Relaxed point defects in LaPd2Al10 (Fmmm)

Each is one defect in a periodic cell, named by the atoms that it adds and removes. Nearby atoms may have rearranged, and its site needn't be the most stable one. Unless it was free, the lattice is the bulk crystal's, which may come from another functional.

One interstitial H atom (Al30HLa3Pd6), relaxed in r2SCAN with the lattice free:
40
Lattice="0 -6.2402 6.6161 0 6.2402 6.6162 -8.1127 6.2402 0" pbc="T T T"
Al -4.037 3.117 0.039
La -8.093 6.237 0.039
Al -2.685 1.377 1.584
Al -5.389 4.857 1.584
Al -5.385 2.156 2.419
Al -8.093 4.074 2.408
Al -2.689 4.077 2.419
Al -8.093 8.399 2.408
Pd -4.037 -0.003 3.347
Pd -1.333 -0.003 3.345
Pd -6.741 6.237 3.345
Pd -4.037 6.237 3.347
Al -2.689 2.156 4.276
Al -5.385 4.077 4.276
Al -5.389 1.377 5.111
Al -8.093 4.823 5.054
Al -2.685 4.857 5.111
Al -8.093 7.651 5.054
Al -1.329 -3.117 6.655
La -2.655 -0.003 6.655
Al -6.745 3.123 6.655
Al -4.037 3.117 6.655
Al -1.329 3.11 6.655
H -8.093 6.237 6.655
La -5.419 6.237 6.655
Al -6.745 9.35 6.655
Al -5.389 1.377 8.2
Al -2.685 4.857 8.2
Al -8.093 4.823 8.257
Al -8.093 7.651 8.257
Al -2.689 2.156 9.035
Al -5.385 4.077 9.035
Pd -1.333 -0.003 9.966
Pd -6.741 6.237 9.966
Al -5.385 2.156 10.892
Al -8.093 4.074 10.903
Al -2.689 4.077 10.892
Al -8.093 8.399 10.903
Al -2.685 1.377 11.727
Al -5.389 4.857 11.727

One interstitial He atom (Al50HeLa5Pd10), relaxed in r2SCAN with the lattice free:
66
Lattice="-0.0003 -6.2549 6.6264 -0.0002 6.2548 6.6265 -13.5781 6.2549 0.0002" pbc="T T T"
Al -10.876 4.878 1.484
Al -2.668 1.402 1.586
Al -8.141 4.096 2.302
Al -0.001 -2.153 2.356
Al -5.422 2.146 2.357
Al -0.001 2.156 2.356
Pd -9.507 6.257 3.185
Pd -4.068 0.002 3.328
Pd -1.357 0.002 3.343
Pd -12.223 6.257 3.265
Al -2.709 -2.16 4.234
Al -2.709 2.164 4.234
Al -10.914 4.107 4.199
Al -5.423 4.112 4.214
Al -10.914 8.406 4.199
Al -8.141 2.162 4.269
Al -8.233 4.797 4.883
Al -8.233 7.716 4.883
Al -2.668 4.857 4.986
Al -5.44 -1.389 5.061
Al -10.876 1.38 5.088
Al -5.44 1.392 5.061
Al -13.567 4.88 5.055
Al -13.567 7.633 5.055
Al -4.049 -3.135 6.599
Al -1.342 -3.13 6.599
La -8.134 0.002 6.599
La -2.715 0.002 6.599
Al -12.22 3.144 6.599
Al -4.049 3.139 6.599
Al -1.342 3.133 6.599
Al -9.502 3.178 6.599
Al -6.784 3.199 6.599
La -10.858 6.256 6.599
He -7.251 6.256 6.598
La -5.072 6.256 6.599
La -0.058 6.256 6.599
Al -9.502 9.335 6.599
Al -6.784 9.314 6.599
Al -12.22 9.369 6.599
Al -5.44 -1.389 8.137
Al -10.876 1.38 8.11
Al -5.44 1.392 8.137
Al -13.567 4.88 8.143
Al -13.567 7.633 8.143
Al -2.668 4.857 8.212
Al -8.232 4.797 8.315
Al -8.232 7.716 8.315
Al -8.141 2.162 8.928
Al -2.71 -2.16 8.964
Al -2.71 2.163 8.964
Al -10.914 4.107 8.999
Al -5.423 4.112 8.984
Al -10.914 8.406 8.999
Pd -6.783 0.002 9.943
Pd -4.069 0.002 9.87
Pd -1.357 0.002 9.854
Pd -12.224 6.256 9.933
Pd -6.783 6.256 9.882
Pd -9.507 6.256 10.012
Al -0.001 -2.153 10.841
Al -5.423 2.146 10.841
Al -0.001 2.156 10.841
Al -8.141 4.096 10.896
Al -2.669 1.401 11.612
Al -10.876 4.878 11.714

One interstitial F atom (Al50FLa5Pd10), relaxed in r2SCAN with the lattice free:
66
Lattice="0 -6.2693 6.6364 0 6.2692 6.6364 -13.495 6.2692 0" pbc="T T T"
Al -2.696 1.39 1.565
Al -10.796 4.805 1.682
Al -5.39 2.162 2.372
Al -13.478 4.128 2.376
Al -8.115 4.128 2.376
Al -13.478 8.414 2.376
Pd -4.046 0.002 3.309
Pd -1.353 0.002 3.33
Pd -6.744 6.271 3.33
Pd -12.145 6.271 3.369
Pd -9.448 6.271 3.369
Al -2.706 -2.161 4.248
Al -8.068 2.165 4.224
Al -2.706 2.165 4.248
Al -5.391 4.108 4.248
Al -10.796 4.126 4.275
Al -10.796 8.416 4.275
Al -10.796 1.506 4.9
Al -5.394 -1.385 5.056
Al -0.01 -1.385 5.094
Al -5.394 1.389 5.056
Al -0.01 1.388 5.094
Al -8.087 4.885 5.094
Al -2.704 4.884 5.056
Al -8.087 7.657 5.094
Al -6.745 -3.126 6.629
Al -4.049 -3.133 6.63
Al -1.353 -3.14 6.629
La -8.017 0.002 6.614
La -2.728 0.002 6.629
Al -12.14 3.109 6.625
Al -9.453 3.109 6.625
Al -6.745 3.129 6.629
Al -4.049 3.136 6.63
Al -1.353 3.143 6.629
La -10.796 6.271 6.642
La -5.37 6.271 6.629
La -0.081 6.271 6.614
Al -12.14 9.432 6.625
Al -9.453 9.432 6.625
F -10.796 0.002 7.064
Al -5.402 -1.387 8.202
Al -5.402 1.39 8.202
Al -13.491 4.888 8.168
Al -8.102 4.888 8.168
Al -2.696 4.883 8.202
Al -13.491 7.653 8.168
Al -8.102 7.653 8.168
Al -10.796 1.467 8.319
Al -2.708 -2.159 9.009
Al -8.115 2.144 9.013
Al -2.708 2.162 9.009
Al -10.796 4.105 8.965
Al -5.39 4.111 9.009
Al -10.796 8.436 8.965
Pd -4.051 0.002 9.946
Pd -1.356 0.002 9.915
Pd -6.742 6.271 9.915
Pd -12.151 6.271 9.956
Pd -9.442 6.271 9.956
Al -0.03 -2.162 10.861
Al -5.391 2.165 10.884
Al -0.03 2.165 10.861
Al -8.068 4.108 10.861
Al -10.796 4.766 11.536
Al -2.704 1.389 11.692

One interstitial C atom (Al50CLa5Pd10), relaxed in r2SCAN with the lattice free:
66
Lattice="0 -6.2838 6.6001 0 6.2838 6.6001 -13.4766 6.2838 0" pbc="T T T"
Al -6.736 3.139 0.031
La -13.474 6.281 0.031
Al -2.701 1.372 1.567
Al -10.771 4.907 1.567
Al -5.386 2.166 2.397
Al -13.474 4.128 2.441
Al -8.086 4.113 2.397
Al -13.474 8.434 2.441
Pd -6.736 -0.002 3.331
Pd -4.046 -0.002 3.324
Pd -1.347 -0.002 3.299
Pd -12.125 6.281 3.299
Pd -9.426 6.281 3.324
Pd -6.736 6.281 3.331
Al -2.656 -2.169 4.255
Al -8.086 2.166 4.265
Al -2.656 2.164 4.255
Al -10.816 4.115 4.255
Al -5.386 4.113 4.265
Al -10.816 8.448 4.255
Al -5.383 -1.394 5.074
Al -10.771 1.372 5.094
Al -5.383 1.389 5.074
Al -13.474 4.939 5.132
Al -8.089 4.89 5.074
Al -2.701 4.907 5.094
Al -13.474 7.624 5.132
Al -8.089 7.673 5.074
Al -1.339 -3.19 6.631
Al -4.043 -3.147 6.631
La -8.04 -0.002 6.631
La -2.685 -0.002 6.631
Al -12.133 3.093 6.631
Al -9.429 3.137 6.631
Al -6.736 3.139 6.631
Al -4.043 3.142 6.631
Al -1.339 3.186 6.631
C -13.474 6.281 6.631
La -10.787 6.281 6.631
La -5.432 6.281 6.631
Al -9.429 9.426 6.631
Al -12.133 9.469 6.631
Al -13.474 4.939 8.129
Al -13.474 7.624 8.129
Al -5.383 -1.394 8.188
Al -10.771 1.372 8.167
Al -5.383 1.389 8.188
Al -8.089 4.89 8.188
Al -2.701 4.907 8.167
Al -8.089 7.673 8.188
Al -2.656 -2.169 9.007
Al -8.086 2.166 8.997
Al -2.656 2.164 9.007
Al -10.816 4.115 9.007
Al -5.386 4.113 8.997
Al -10.816 8.448 9.007
Pd -4.046 -0.002 9.938
Pd -9.426 6.281 9.938
Pd -1.347 -0.002 9.963
Pd -12.125 6.281 9.963
Al -13.474 4.128 10.821
Al -13.474 8.434 10.821
Al -5.386 2.166 10.865
Al -8.086 4.113 10.865
Al -2.701 1.372 11.694
Al -10.771 4.907 11.694

One interstitial N atom (Al50La5NPd10), relaxed in r2SCAN with the lattice free:
66
Lattice="0 -6.2849 6.5838 0 6.2849 6.5838 -13.4674 6.2849 0" pbc="T T T"
Al -6.731 3.14 0.031
La -13.465 6.282 0.031
Al -2.689 1.374 1.577
Al -10.774 4.906 1.577
Al -5.386 2.165 2.392
Al -13.465 4.138 2.443
Al -8.077 4.115 2.392
Al -13.465 8.427 2.443
Pd -6.731 -0.002 3.323
Pd -4.046 -0.002 3.309
Pd -1.346 -0.002 3.346
Pd -12.117 6.282 3.346
Pd -9.417 6.282 3.309
Pd -6.731 6.282 3.323
Al -2.653 -2.17 4.254
Al -8.077 2.165 4.254
Al -2.653 2.165 4.254
Al -10.81 4.115 4.254
Al -5.386 4.115 4.254
Al -10.81 8.45 4.254
Al -5.38 -1.394 5.066
Al -10.774 1.374 5.068
Al -5.38 1.389 5.066
Al -8.083 4.891 5.066
Al -2.689 4.906 5.068
Al -8.083 7.674 5.066
Al -13.465 4.943 5.166
Al -13.465 7.622 5.166
Al -4.036 -3.153 6.615
Al -1.332 -3.196 6.615
La -8.048 -0.002 6.615
La -2.73 -0.002 6.615
Al -12.131 3.089 6.615
Al -9.427 3.132 6.615
Al -6.731 3.14 6.615
Al -4.036 3.148 6.615
Al -1.332 3.191 6.615
N -13.465 6.282 6.615
La -10.733 6.282 6.615
La -5.415 6.282 6.615
Al -9.427 9.433 6.615
Al -12.131 9.476 6.615
Al -13.465 4.943 8.063
Al -13.465 7.622 8.063
Al -5.38 -1.394 8.163
Al -10.774 1.374 8.161
Al -5.38 1.389 8.163
Al -8.083 4.891 8.163
Al -2.689 4.906 8.161
Al -8.083 7.674 8.163
Al -2.653 -2.17 8.975
Al -8.077 2.165 8.975
Al -2.653 2.165 8.975
Al -10.81 4.115 8.975
Al -5.386 4.115 8.975
Al -10.81 8.45 8.975
Pd -4.046 -0.002 9.92
Pd -1.346 -0.002 9.883
Pd -12.117 6.282 9.883
Pd -9.417 6.282 9.92
Al -5.386 2.165 10.837
Al -13.465 4.138 10.786
Al -8.077 4.115 10.837
Al -13.465 8.427 10.786
Al -2.689 1.374 11.652
Al -10.774 4.906 11.652

One interstitial S atom (Al50La5Pd10S), relaxed in r2SCAN with the lattice free:
66
Lattice="0 -6.2773 6.6935 0 6.2772 6.6936 -13.4981 6.2772 0.0001" pbc="T T T"
Al -2.717 1.382 1.605
Al -10.806 4.754 1.795
Al -0.028 -2.168 2.417
Al -0.028 2.138 2.417
Al -5.403 2.153 2.387
Al -8.086 4.11 2.417
Pd -4.057 -0.015 3.34
Pd -1.369 -0.015 3.383
Pd -12.163 6.262 3.419
Pd -9.449 6.262 3.419
Pd -6.746 6.262 3.383
Al -2.711 -2.183 4.293
Al -8.086 2.138 4.263
Al -2.711 2.153 4.293
Al -10.806 4.116 4.342
Al -5.403 4.095 4.293
Al -10.806 8.409 4.342
Al -10.806 1.494 4.885
Al -5.398 -1.412 5.075
Al -0.021 -1.402 5.142
Al -5.398 1.382 5.075
Al -0.021 1.372 5.143
Al -8.093 4.875 5.143
Al -2.717 4.865 5.075
Al -8.093 7.649 5.143
Al -4.057 -3.154 6.687
Al -1.369 -3.166 6.687
S -10.806 -0.015 6.687
La -7.971 -0.015 6.687
La -2.775 -0.015 6.687
Al -12.159 3.113 6.687
Al -9.454 3.113 6.687
Al -6.745 3.111 6.687
Al -4.057 3.124 6.687
Al -1.369 3.136 6.687
La -10.806 6.262 6.687
La -5.34 6.262 6.687
La -0.144 6.262 6.687
Al -12.159 9.411 6.687
Al -9.454 9.411 6.687
Al -0.021 -1.402 8.231
Al -0.021 1.372 8.231
Al -8.093 4.875 8.231
Al -8.093 7.649 8.231
Al -5.398 -1.412 8.298
Al -5.398 1.382 8.299
Al -2.717 4.865 8.299
Al -10.806 1.494 8.489
Al -10.806 4.116 9.032
Al -10.806 8.409 9.032
Al -2.711 -2.183 9.081
Al -8.086 2.138 9.111
Al -2.711 2.153 9.081
Al -5.403 4.095 9.081
Pd -4.057 -0.015 10.034
Pd -1.369 -0.015 9.99
Pd -12.163 6.262 9.954
Pd -9.449 6.262 9.954
Pd -6.746 6.262 9.99
Al -0.028 -2.168 10.956
Al -0.028 2.138 10.956
Al -5.403 2.153 10.986
Al -8.086 4.11 10.956
Al -10.806 4.754 11.578
Al -2.717 1.382 11.769
Al -6.745 3.136 13.38

One interstitial O atom (Al50La5OPd10), relaxed in r2SCAN with the lattice free:
66
Lattice="0 -6.2749 6.5825 0 6.275 6.5825 -13.4889 6.275 0" pbc="T T T"
Al -2.694 1.387 1.518
Al -10.789 4.895 1.463
Al -5.391 2.161 2.329
Al -13.462 4.109 2.328
Al -8.115 4.109 2.328
Al -13.462 8.436 2.328
Pd -12.137 6.273 3.218
Pd -9.44 6.272 3.218
Pd -4.044 -0.002 3.26
Pd -1.353 -0.002 3.277
Al -2.698 -2.166 4.19
Al -8.115 2.161 4.191
Al -2.698 2.161 4.19
Al -10.789 4.124 4.161
Al -5.391 4.109 4.19
Al -10.789 8.421 4.161
Al -5.394 -1.392 5.001
Al -5.394 1.387 5.001
Al -13.48 4.895 5.004
Al -8.097 4.895 5.004
Al -2.694 4.883 5.001
Al -13.48 7.65 5.004
Al -8.097 7.65 5.004
Al -10.789 1.375 5.056
Al -4.044 -3.14 6.551
Al -1.344 -3.133 6.551
O -10.789 -0.002 6.551
La -8.012 -0.002 6.551
La -2.718 -0.002 6.551
Al -6.744 3.142 6.551
Al -4.044 3.135 6.551
Al -1.344 3.128 6.551
Al -12.127 3.167 6.551
Al -9.45 3.167 6.551
La -10.789 6.273 6.551
La -5.37 6.273 6.551
La -0.077 6.272 6.551
Al -12.127 9.378 6.551
Al -9.45 9.378 6.551
Al -10.789 1.375 8.045
Al -5.394 -1.392 8.101
Al -5.394 1.387 8.101
Al -13.48 4.895 8.097
Al -8.097 4.895 8.097
Al -2.694 4.883 8.101
Al -13.48 7.65 8.097
Al -8.097 7.65 8.097
Al -2.698 -2.166 8.911
Al -8.115 2.161 8.91
Al -2.698 2.161 8.911
Al -10.789 4.124 8.941
Al -5.391 4.109 8.911
Al -10.789 8.421 8.941
Pd -4.044 -0.002 9.842
Pd -1.353 -0.002 9.824
Pd -6.735 6.273 9.824
Pd -6.735 -0.002 9.86
Pd -12.137 6.273 9.884
Pd -9.44 6.273 9.884
Al -5.391 2.161 10.773
Al -13.462 4.109 10.774
Al -8.115 4.109 10.774
Al -13.462 8.436 10.774
Al -2.694 1.387 11.584
Al -10.789 4.895 11.639
Al -6.744 3.128 13.133

One interstitial B atom (Al50BLa5Pd10), relaxed in r2SCAN with the lattice free:
66
Lattice="0 -6.2722 6.6134 0 6.2721 6.6135 -13.524 6.2722 0" pbc="T T T"
Al -2.723 1.375 1.499
Al -10.798 4.892 1.499
Al -5.407 2.164 2.368
Al -13.522 4.096 2.367
Al -8.114 4.103 2.368
Al -13.522 8.444 2.367
Pd -1.353 -0.002 3.185
Pd -12.168 6.27 3.185
Pd -4.057 -0.002 3.288
Pd -9.464 6.27 3.288
Pd -6.76 6.27 3.304
Al -2.697 -2.154 4.213
Al -2.697 2.149 4.213
Al -8.114 2.164 4.24
Al -10.824 4.118 4.213
Al -5.407 4.103 4.24
Al -10.824 8.421 4.213
Al -5.408 -1.388 5.048
Al -5.408 1.383 5.048
Al -13.522 4.914 4.986
Al -8.113 4.884 5.048
Al -13.522 7.625 4.986
Al -8.113 7.655 5.048
Al -10.798 1.375 5.109
Al -2.723 4.892 5.109
Al -4.065 -3.122 6.611
Al -1.351 -3.12 6.611
La -8.066 -0.002 6.611
La -2.7 -0.002 6.611
Al -6.76 3.134 6.611
Al -4.065 3.117 6.611
Al -1.351 3.115 6.611
Al -12.17 3.152 6.611
Al -9.456 3.15 6.611
B -13.522 6.27 6.611
La -10.821 6.27 6.611
La -5.455 6.27 6.611
Al -12.17 9.387 6.611
Al -9.456 9.389 6.611
Al -6.76 9.406 6.611
La -13.522 12.542 6.611
Al -10.798 1.375 8.113
Al -2.723 4.892 8.113
Al -5.408 -1.388 8.174
Al -5.408 1.383 8.174
Al -13.522 4.914 8.236
Al -8.113 4.884 8.174
Al -13.522 7.625 8.236
Al -8.113 7.655 8.174
Al -2.697 -2.154 9.009
Al -2.697 2.149 9.009
Al -8.114 2.164 8.981
Al -10.824 4.118 9.009
Al -5.407 4.103 8.981
Al -10.824 8.421 9.009
Pd -4.057 -0.003 9.934
Pd -9.464 6.27 9.934
Pd -6.76 6.27 9.918
Pd -1.353 -0.003 10.037
Pd -12.168 6.27 10.037
Al -5.407 2.164 10.854
Al -13.522 4.096 10.855
Al -8.114 4.103 10.854
Al -13.522 8.443 10.855
Al -2.723 1.375 11.722
Al -10.798 4.892 11.722

One interstitial Zn atom (Al50La5Pd10Zn), relaxed in r2SCAN with the lattice free:
66
Lattice="0.0133 -6.2822 6.5815 -0.0145 6.2927 6.5916 -13.6606 -6.2571 -0.0035" pbc="T T T"
La -13.641 -6.291 0.104
Al -2.946 -1.158 1.323
Al -10.882 -4.795 1.522
Al -8.135 -4.063 2.359
Al -5.468 -2.112 2.366
Al -0.007 2.256 2.376
Al -1.033 -2.265 2.525
Zn -12.263 -6.262 3.244
Pd -9.603 -6.175 3.302
Pd -6.816 -6.234 3.275
Pd -4.094 0.091 3.295
Pd -1.298 0.139 3.334
Al -10.675 -8.449 4.249
Al -5.412 -4.051 4.218
Al -10.881 -4.042 4.232
Al -8.147 -2.137 4.223
Al -2.748 2.227 4.227
Al -2.992 -2.123 4.254
Al -13.621 -7.662 4.991
Al -8.148 -7.6 5.042
Al -8.152 -4.844 5.021
Al -5.471 1.448 5.038
Al -13.636 -4.856 5.121
Al -2.713 -4.885 5.105
Al -10.891 -1.354 5.072
Al -5.486 -1.304 5.077
Al -12.263 -9.359 6.59
Al -9.514 -9.38 6.576
Al -6.809 -9.374 6.576
La -10.898 -6.268 6.557
La -5.505 -6.222 6.566
Al -12.234 -3.104 6.567
Al -9.483 -3.133 6.558
Al -6.79 -3.096 6.589
Al -4.085 -3.087 6.606
Al -1.346 -3.08 6.563
La -8.132 0.056 6.584
La -2.72 0.053 6.593
Al -4.147 3.171 6.569
Al -1.44 3.169 6.564
Al -10.704 -1.206 7.932
Al -13.648 -7.571 8.125
Al -8.175 -7.64 8.132
Al -8.114 -4.89 8.1
Al -2.716 -4.784 8.147
Al -5.439 -1.33 8.133
Al -5.489 1.427 8.12
Al -0.01 1.45 8.153
Al -8.157 -2.113 8.948
Al -10.925 -8.391 8.954
Al -10.586 -4.19 8.966
Al -5.474 -4.054 8.95
Al -2.699 -2.099 8.956
Al -2.911 2.174 8.975
Pd -12.42 -2.57 9.068
Pd -12.266 -6.263 9.912
Pd -9.526 -6.297 9.917
Pd -6.811 -6.234 9.882
Pd -4.095 0.041 9.91
Pd -1.348 0.058 9.933
Al -13.65 -8.377 10.832
Al -8.205 -4.057 10.801
Al -5.483 -2.118 10.801
Al -13.592 -4.129 10.882
Al -2.748 -1.349 11.62
Al -10.896 -4.902 11.712

One interstitial Be atom (Al50BeLa5Pd10), relaxed in r2SCAN with the lattice free:
66
Lattice="-0.0295 -6.2497 6.5606 -0.0088 6.2683 6.5782 -13.6565 6.2365 0.0488" pbc="T T T"
Al -2.774 1.375 1.505
Al -10.934 4.899 1.548
Al -5.45 2.183 2.345
Al -0.198 2.107 2.359
Al -13.656 4.089 2.403
Al -8.23 4.136 2.353
Pd -6.81 0.048 3.248
Pd -4.096 0.019 3.271
Pd -1.382 -0.003 3.297
Pd -9.586 6.313 3.312
Pd -12.31 6.22 3.351
Al -2.774 -2.146 4.195
Al -8.197 2.181 4.193
Al -2.717 2.184 4.198
Al -10.96 4.09 4.233
Al -5.465 4.116 4.196
Al -0.222 4.114 4.236
Al -11.033 8.388 4.272
Al -0.034 -1.391 5.039
Al -5.465 -1.338 5.036
Al -10.987 1.343 5.048
Al -5.467 1.404 5.017
Al -8.202 4.896 5.022
Al -2.773 4.922 5.047
Al -0.032 1.346 5.096
Al -8.214 7.641 5.078
Al -1.424 -3.145 6.524
Al -9.542 3.109 6.506
Al -6.825 3.122 6.532
La -5.438 6.296 6.546
Al -6.864 -3.098 6.556
Al -4.137 -3.105 6.55
La -8.227 0.024 6.552
La -2.8 0.028 6.552
Al -1.397 3.148 6.575
Al -4.114 3.153 6.558
Al -12.319 9.399 6.606
Al -9.589 9.421 6.559
Al -12.343 3.128 6.654
La -10.947 6.19 6.662
Al -8.02 5.033 7.924
Al -0.194 -1.273 7.974
Al -5.51 -1.353 8.088
Al -10.988 1.426 8.15
Al -5.471 1.391 8.076
Al -0.024 1.424 8.094
Al -2.744 4.9 8.1
Al -8.211 7.712 8.109
Al -2.798 -2.131 8.914
Al -8.083 2.161 8.926
Al -2.786 2.19 8.917
Al -5.467 4.132 8.917
Al -10.068 3.978 9.012
Al -10.959 8.42 8.954
Be -12.237 3.733 9.214
Pd -4.154 0.028 9.84
Pd -1.426 0.07 9.83
Pd -12.338 6.165 9.83
Pd -6.88 0.016 9.85
Pd -9.55 6.329 9.884
Al -5.533 2.198 10.761
Al -8.046 4.144 10.779
Al -13.649 8.393 10.814
Al -10.996 4.841 11.519
Al -2.787 1.415 11.581
La -0.048 0.015 13.124
